Relaxed point defects in NaPaO3 (Pnma)

Each is one defect in a periodic cell, named by the atoms that it adds and removes. Nearby atoms may have rearranged, and its site needn't be the most stable one. Unless it was free, the lattice is the bulk crystal's, which may come from another functional.

One interstitial He atom (HeNa4O12Pa4), relaxed in r2SCAN with the lattice free:
21
Lattice="0.0025 -0.0001 5.8207 6.0731 0.1781 0.0023 0.2454 8.4048 0.0005" pbc="T T T"
He 2.208 1.424 0.008
Pa 0.283 8.34 0.01
O 6.21 6.418 0.603
O 4.267 0.423 1.136
O 2.001 3.726 1.176
O 5.021 3.802 1.693
O 1.177 0.28 1.848
O 3.209 6.329 2.303
Na 0.459 2.284 2.916
Pa 3.249 4.241 2.9
Na 0.562 6.5 2.924
Pa 3.317 8.429 2.921
O 3.06 2.137 3.488
O 1.372 4.54 4
O 5.051 7.975 4.16
O 2.008 7.825 4.585
O 4.426 4.633 4.698
O 6.045 2.23 5.233
Na 3.75 2.549 5.813
Pa 0.235 4.163 5.81
Na 3.622 6.563 5.809
